Relaxed structures: Fm-3m NdSe(100) on 6H SiC(10-10)

5 cells of NdSe(100) on 2 of SiC(10-10), with [001] along [1-210]; the film is strained by +3.2% and +1.3% in the plane and −0.4% along its normal. The learned potential PET-MAD placed the film on the substrate, for up to three pairs of terminations. DFT then relaxed up to 6 Å on each side of the interface, with the rest of the substrate held and the rest of the film rigid, and the same atoms of each slab alone.

The interface (84 C, 20 Nd, 20 Se and 84 Si atoms), relaxed in r2SCAN+rVV10:
208
Lattice="-6.1485 0 0 -3.0743 -15.0858 0 0 0 43.2" pbc="T T F"
C -7.684 -13.273 6.534
C -4.61 -13.273 6.534
Si -7.686 -14.983 6.605
Si -4.612 -14.983 6.605
Si -6.148 -12.534 7.176
Si -3.074 -12.534 7.176
C -6.148 -0.744 7.188
C -3.074 -0.744 7.188
Si -6.15 -2.596 7.285
Si -3.076 -2.596 7.285
C -6.151 -10.738 7.41
C -3.076 -10.738 7.41
Si -7.688 -9.983 8.023
Si -4.613 -9.983 8.023
C -4.612 -3.194 8.156
C -1.538 -3.194 8.156
C -7.689 -8.182 8.278
C -4.614 -8.182 8.278
Si -4.614 -5.052 8.297
Si -1.54 -5.052 8.297
Si -6.151 -7.586 8.995
Si -3.077 -7.586 8.995
Si -6.148 -15.056 9.069
Si -3.073 -15.056 9.069
C -6.147 -13.207 9.058
C -3.073 -13.207 9.058
C -6.151 -5.668 9.069
C -3.077 -5.668 9.069
Si -7.684 -12.552 9.914
Si -4.61 -12.552 9.914
C -7.685 -10.683 9.939
C -4.611 -10.683 9.939
C -4.611 -0.653 9.911
C -1.536 -0.653 9.911
Si -4.612 -2.52 9.955
Si -1.538 -2.52 9.955
Si -6.149 -10.056 10.798
Si -3.074 -10.056 10.798
C -6.149 -8.164 10.843
C -3.075 -8.164 10.843
C -6.149 -3.154 10.816
C -3.075 -3.154 10.816
Si -6.15 -5.039 10.862
Si -3.076 -5.039 10.862
Si -7.685 -15.067 11.713
Si -4.611 -15.067 11.713
C -7.685 -13.194 11.71
C -4.611 -13.194 11.71
Si -7.687 -7.566 11.703
Si -4.612 -7.566 11.703
C -4.613 -5.655 11.712
C -1.539 -5.655 11.712
Si -6.149 -12.566 12.596
Si -3.074 -12.566 12.596
C -6.148 -10.681 12.596
C -3.074 -10.681 12.596
Si -6.148 -2.512 12.596
Si -3.074 -2.512 12.596
C -6.148 -0.627 12.596
C -3.074 -0.627 12.596
Si -7.686 -10.055 13.483
Si -4.611 -10.055 13.483
C -7.686 -8.17 13.483
C -4.611 -8.17 13.483
Si -4.611 -5.024 13.483
Si -1.537 -5.024 13.483
C -4.611 -3.138 13.483
C -1.537 -3.138 13.483
Si -6.148 -15.082 14.371
Si -3.074 -15.082 14.371
C -6.149 -13.191 14.371
C -3.074 -13.191 14.371
Si -6.148 -7.539 14.371
Si -3.074 -7.539 14.371
C -6.148 -5.648 14.371
C -3.074 -5.648 14.371
Si -7.686 -12.566 15.258
Si -4.611 -12.566 15.258
C -7.686 -10.681 15.258
C -4.611 -10.681 15.258
Si -4.611 -2.512 15.258
Si -1.537 -2.512 15.258
C -4.611 -0.627 15.258
C -1.537 -0.627 15.258
Si -6.148 -10.055 16.145
Si -3.074 -10.055 16.145
C -6.148 -8.17 16.145
C -3.074 -8.17 16.145
Si -6.148 -5.024 16.145
Si -3.074 -5.024 16.145
C -6.148 -3.138 16.145
C -3.074 -3.138 16.145
Si -7.686 -15.082 17.033
Si -4.611 -15.082 17.033
C -7.686 -13.191 17.033
C -4.611 -13.191 17.033
Si -4.611 -7.539 17.033
Si -1.537 -7.539 17.033
C -4.611 -5.648 17.033
C -1.537 -5.648 17.033
Si -6.149 -12.566 17.92
Si -3.074 -12.566 17.92
C -6.148 -10.681 17.92
C -3.074 -10.681 17.92
Si -6.148 -2.512 17.92
Si -3.074 -2.512 17.92
C -6.148 -0.627 17.92
C -3.074 -0.627 17.92
Si -7.686 -10.055 18.808
Si -4.611 -10.055 18.808
C -7.686 -8.17 18.808
C -4.611 -8.17 18.808
Si -4.611 -5.024 18.808
Si -1.537 -5.024 18.808
C -4.611 -3.138 18.808
C -1.537 -3.138 18.808
C -6.141 -13.189 19.706
C -3.067 -13.198 19.7
Si -6.149 -7.534 19.687
Si -3.078 -7.528 19.688
C -6.15 -5.654 19.688
C -3.075 -5.646 19.688
Si -6.139 -0.015 19.718
Si -3.079 -0.006 19.716
Si -7.69 -12.575 20.584
Si -4.59 -12.569 20.578
C -7.679 -10.685 20.584
C -4.601 -10.683 20.579
Si -4.608 -2.497 20.594
Si -1.534 -2.51 20.596
C -4.609 -0.611 20.624
C -1.538 -0.625 20.571
Si -6.138 -10.065 21.461
Si -3.065 -10.055 21.47
C -6.157 -8.187 21.481
C -3.082 -8.172 21.463
Si -6.161 -5.006 21.458
Si -3.074 -5.005 21.465
C -6.138 -3.138 21.456
C -3.076 -3.132 21.471
Si -4.624 -7.537 22.33
Si -1.549 -7.513 22.333
C -4.625 -5.672 22.32
C -1.542 -5.633 22.347
C -7.691 -13.205 22.397
C -4.564 -13.209 22.39
Si -1.533 -0.035 22.371
Si -4.61 -0.029 22.498
Si -6.125 -12.505 22.951
C -3.05 -10.663 23.214
C -6.109 -10.714 23.277
Si -6.122 -2.5 23.263
Si -3.091 -2.497 23.289
C -6.179 -0.631 23.279
C -3.049 -0.614 23.286
Si -3.042 -12.569 23.429
C -7.7 -8.201 24.125
Si -4.631 -5.018 24.075
Si -1.537 -4.893 24.136
C -4.607 -3.165 24.135
C -1.519 -3.06 24.129
Si -7.674 -10.134 24.213
Si -4.545 -10.128 24.194
C -4.646 -8.196 24.189
Si -3.091 -7.406 24.704
Si -6.196 -7.42 24.948
C -6.188 -5.564 25.007
C -3.074 -5.628 24.963
Nd -1.546 -0.857 25.315
Nd -8.572 -12.137 26.455
Nd -4.966 -3.566 26.541
Nd -5.174 -9.273 27
Nd -1.687 -6.178 27.109
Se -5.162 -0.286 27.143
Se -5.357 -12.302 27.322
Se -2.142 -9.248 27.485
Se -1.921 -3.227 27.484
Se -4.785 -6.357 27.724
Nd -5.143 -0.253 29.992
Nd -5.184 -12.36 30.196
Se -8.261 -12.342 30.225
Se -5.15 -9.329 30.268
Nd -2.068 -9.331 30.336
Se -1.955 -6.277 30.308
Se -5.081 -3.252 30.272
Nd -2.014 -3.22 30.325
Se -2.067 -0.248 30.29
Nd -5.064 -6.28 30.443
Nd -8.193 -12.326 33.314
Se -5.121 -12.327 33.275
Nd -5.119 -9.309 33.314
Se -2.047 -9.31 33.275
Se -5.121 -6.293 33.275
Nd -2.045 -6.292 33.314
Nd -5.119 -3.275 33.314
Se -2.047 -3.275 33.275
Se -5.121 -0.258 33.275
Nd -2.045 -0.258 33.314
Nd -5.124 -12.322 36.173
Nd -2.05 -9.305 36.173
Nd -5.124 -6.288 36.173
Nd -2.05 -3.271 36.173
Nd -5.124 -0.254 36.173
Se -8.197 -12.322 36.466
Se -5.123 -9.305 36.466
Se -2.049 -6.288 36.466
Se -5.123 -3.271 36.466
Se -2.049 -0.254 36.466

The strained slab of Fm-3m NdSe(100) alone (20 Nd and 20 Se atoms), relaxed in r2SCAN+rVV10:
40
Lattice="-6.1485 0 0 -3.0743 -15.0858 0 0 0 22.4" pbc="T T F"
Se -4.672 -12.437 6.633
Se -7.747 -9.42 6.633
Se -4.672 -6.403 6.633
Se -1.598 -3.385 6.633
Se -4.673 -0.368 6.633
Nd -7.746 -12.437 6.982
Nd -4.673 -9.42 6.982
Nd -1.598 -6.403 6.982
Nd -4.673 -3.385 6.982
Nd -1.598 -0.368 6.982
Nd -4.673 -12.439 9.689
Nd -7.745 -9.422 9.689
Nd -4.673 -6.405 9.689
Nd -1.597 -3.388 9.689
Nd -4.672 -0.37 9.689
Se -7.747 -12.439 9.807
Se -4.671 -9.422 9.807
Se -1.599 -6.405 9.807
Se -4.672 -3.388 9.807
Se -1.597 -0.37 9.807
Nd -7.745 -12.441 12.729
Se -4.672 -12.441 12.691
Se -7.746 -9.424 12.691
Nd -4.67 -9.424 12.729
Se -4.672 -6.407 12.691
Nd -1.596 -6.407 12.729
Nd -4.67 -3.389 12.729
Se -1.598 -3.39 12.691
Se -4.672 -0.373 12.691
Nd -1.596 -0.372 12.729
Nd -4.676 -12.437 15.588
Nd -7.75 -9.42 15.588
Nd -4.676 -6.403 15.588
Nd -1.601 -3.386 15.588
Nd -4.676 -0.368 15.588
Se -7.748 -12.437 15.882
Se -4.674 -9.42 15.882
Se -1.6 -6.403 15.882
Se -4.674 -3.386 15.882
Se -1.6 -0.368 15.882

The interface (84 C, 20 Nd, 20 Se and 84 Si atoms), relaxed in r2SCAN+rVV10:
208
Lattice="-6.1485 0 0 -3.0743 -15.0858 0 0 0 43.2" pbc="T T F"
Si -7.685 -10.041 6.742
Si -4.61 -10.041 6.742
C -4.612 -3.165 6.765
C -1.537 -3.165 6.765
C -7.689 -8.257 6.882
C -4.615 -8.257 6.882
Si -4.616 -4.886 7.011
Si -1.542 -4.886 7.011
Si -6.152 -7.607 7.564
Si -3.078 -7.607 7.564
C -6.153 -5.708 7.598
C -3.079 -5.708 7.598
C -6.148 -13.239 7.777
C -3.074 -13.239 7.777
Si -6.15 -14.954 7.903
Si -3.076 -14.954 7.903
Si -7.685 -12.57 8.476
Si -4.611 -12.57 8.476
C -7.684 -10.707 8.545
C -4.61 -10.707 8.545
Si -4.612 -2.55 8.474
Si -1.538 -2.55 8.474
C -4.612 -0.673 8.504
C -1.538 -0.673 8.504
Si -6.147 -10.055 9.41
Si -3.073 -10.055 9.41
C -6.15 -8.174 9.421
C -3.076 -8.174 9.421
Si -6.15 -5.021 9.437
Si -3.076 -5.021 9.437
C -6.149 -3.142 9.415
C -3.075 -3.142 9.415
Si -7.686 -15.053 10.334
Si -4.612 -15.053 10.334
C -7.686 -13.183 10.324
C -4.612 -13.183 10.324
Si -7.688 -7.559 10.292
Si -4.613 -7.559 10.292
C -4.612 -5.658 10.295
C -1.538 -5.658 10.295
Si -6.149 -12.563 11.187
Si -3.075 -12.563 11.187
C -6.148 -10.677 11.194
C -3.074 -10.677 11.194
Si -6.149 -2.519 11.185
Si -3.075 -2.519 11.185
C -6.149 -0.635 11.184
C -3.075 -0.635 11.184
Si -7.686 -10.055 12.077
Si -4.611 -10.055 12.077
C -7.686 -8.17 12.077
C -4.611 -8.17 12.077
Si -4.611 -5.024 12.077
Si -1.537 -5.024 12.077
C -4.611 -3.138 12.077
C -1.537 -3.138 12.077
Si -6.148 -15.082 12.964
Si -3.074 -15.082 12.964
C -6.149 -13.191 12.964
C -3.074 -13.191 12.964
Si -6.148 -7.539 12.964
Si -3.074 -7.539 12.964
C -6.148 -5.648 12.964
C -3.074 -5.648 12.964
Si -7.686 -12.566 13.852
Si -4.611 -12.566 13.852
C -7.686 -10.681 13.852
C -4.611 -10.681 13.852
Si -4.611 -2.512 13.852
Si -1.537 -2.512 13.852
C -4.611 -0.627 13.852
C -1.537 -0.627 13.852
Si -6.148 -10.055 14.739
Si -3.074 -10.055 14.739
C -6.148 -8.17 14.739
C -3.074 -8.17 14.739
Si -6.148 -5.024 14.739
Si -3.074 -5.024 14.739
C -6.148 -3.138 14.739
C -3.074 -3.138 14.739
Si -7.686 -15.082 15.627
Si -4.611 -15.082 15.627
C -7.686 -13.191 15.627
C -4.611 -13.191 15.627
Si -4.611 -7.539 15.627
Si -1.537 -7.539 15.627
C -4.611 -5.648 15.627
C -1.537 -5.648 15.627
Si -6.149 -12.566 16.514
Si -3.074 -12.566 16.514
C -6.148 -10.681 16.514
C -3.074 -10.681 16.514
Si -6.148 -2.512 16.514
Si -3.074 -2.512 16.514
C -6.148 -0.627 16.514
C -3.074 -0.627 16.514
Si -7.686 -10.055 17.402
Si -4.611 -10.055 17.402
C -7.686 -8.17 17.402
C -4.611 -8.17 17.402
Si -4.611 -5.024 17.402
Si -1.537 -5.024 17.402
C -4.611 -3.138 17.402
C -1.537 -3.138 17.402
Si -6.148 -15.082 18.289
Si -3.074 -15.082 18.289
C -6.149 -13.191 18.289
C -3.074 -13.191 18.289
Si -6.148 -7.539 18.289
Si -3.074 -7.539 18.289
C -6.148 -5.648 18.289
C -3.074 -5.648 18.289
Si -7.686 -12.566 19.177
Si -4.611 -12.566 19.177
C -7.686 -10.681 19.177
C -4.611 -10.681 19.177
Si -4.611 -2.512 19.177
Si -1.537 -2.512 19.177
C -4.611 -0.627 19.177
C -1.537 -0.627 19.177
Si -3.074 -10.052 20.033
C -3.074 -3.136 20.036
Si -6.149 -10.063 20.107
C -6.148 -8.178 20.091
C -3.074 -8.168 20.069
Si -6.148 -5.022 20.073
Si -3.074 -5.018 20.063
C -6.148 -3.144 20.054
Si -4.612 -7.518 20.947
Si -1.536 -7.518 20.947
C -7.669 -13.194 20.963
C -4.628 -13.195 20.963
C -4.604 -5.644 20.96
C -1.544 -5.644 20.96
Si -4.617 -0.009 20.963
Si -1.532 -0.01 20.963
Si -3.074 -12.579 21.803
C -3.074 -10.684 21.754
Si -6.149 -2.528 21.828
Si -3.074 -2.522 21.797
C -6.148 -0.657 21.846
C -3.074 -0.623 21.842
Si -6.149 -12.55 21.875
C -6.149 -10.667 21.972
C -4.603 -3.147 22.67
C -1.546 -3.147 22.671
Si -7.779 -10.062 22.78
Si -4.519 -10.062 22.78
C -7.702 -8.18 22.773
C -4.596 -8.18 22.773
Si -4.616 -5.005 22.778
Si -1.533 -5.005 22.778
Si -3.074 -7.376 23.369
C -3.074 -13.35 23.546
C -6.148 -5.705 23.471
Si -6.149 -7.495 23.639
Si -3.075 -0.101 23.649
C -6.149 -13.141 23.729
C -3.074 -5.624 23.672
Si -6.149 -0.106 23.668
Si -7.802 -12.51 24.358
Si -4.496 -12.51 24.357
C -3.853 -10.755 24.391
C -2.296 -10.755 24.391
Si -4.31 -2.531 24.422
Si -1.839 -2.531 24.422
C -4.597 -0.65 24.58
C -1.552 -0.651 24.58
Nd -3.074 -4.648 26.152
Nd -6.15 -14.173 26.395
Nd -6.149 -1.7 26.53
Nd -3.075 -10.923 26.742
Nd -6.149 -7.91 26.78
Se -3.074 -7.817 27.027
Se -6.149 -10.892 27.207
Se -6.149 -4.934 27.155
Se -3.076 -13.884 27.312
Se -3.075 -1.917 27.396
Se -6.15 -13.93 30.02
Se -3.075 -10.88 30.02
Se -6.149 -7.896 29.962
Se -3.075 -4.882 30.02
Se -6.149 -1.858 30.031
Nd -3.076 -13.908 30.131
Nd -6.149 -10.917 30.098
Nd -3.075 -7.858 30.072
Nd -6.15 -4.883 30.057
Nd -3.075 -1.876 30.17
Se -3.078 -13.925 33.035
Se -6.152 -10.908 33.035
Se -3.078 -7.891 33.035
Se -6.152 -4.873 33.035
Se -3.078 -1.856 33.035
Nd -6.15 -13.925 33.073
Nd -3.076 -10.907 33.073
Nd -6.15 -7.89 33.073
Nd -3.076 -4.873 33.073
Nd -6.15 -1.856 33.073
Nd -3.081 -13.921 35.932
Nd -6.155 -10.903 35.932
Nd -3.081 -7.886 35.932
Nd -6.155 -4.869 35.932
Nd -3.081 -1.852 35.932
Se -6.154 -13.921 36.226
Se -3.08 -10.903 36.226
Se -6.154 -7.886 36.226
Se -3.08 -4.869 36.226
Se -6.154 -1.852 36.226
